Relaxed structures: SnSe2 on WSeTe

In the stack, the two sheets are strained by up to about 3% to share a cell.

The stack (Se10Sn3Te4W4), relaxed in r2SCAN+rVV10:
21
Lattice="6.7288 0 0 -3.3644 5.8273 0 0 0 24.3179" pbc="T T F"
Se 0.002 1.942 6.977
Se 3.365 1.942 6.978
Se -1.682 4.855 6.978
Se 1.681 4.858 6.978
W 3.362 0.002 8.614
W -1.682 2.912 8.613
W 1.686 2.915 8.611
W -3.364 5.826 8.612
Te 0.007 1.941 10.489
Te 3.366 1.944 10.502
Te -1.685 4.852 10.498
Te 1.678 4.86 10.494
Se 2.556 0.175 14.173
Se -0.825 2.11 14.181
Se 2.558 4.05 14.177
Sn 0.312 0.169 15.742
Sn 3.675 2.113 15.741
Sn 0.309 4.056 15.742
Se 4.799 0.169 17.297
Se 1.431 2.109 17.296
Se -1.937 4.058 17.299
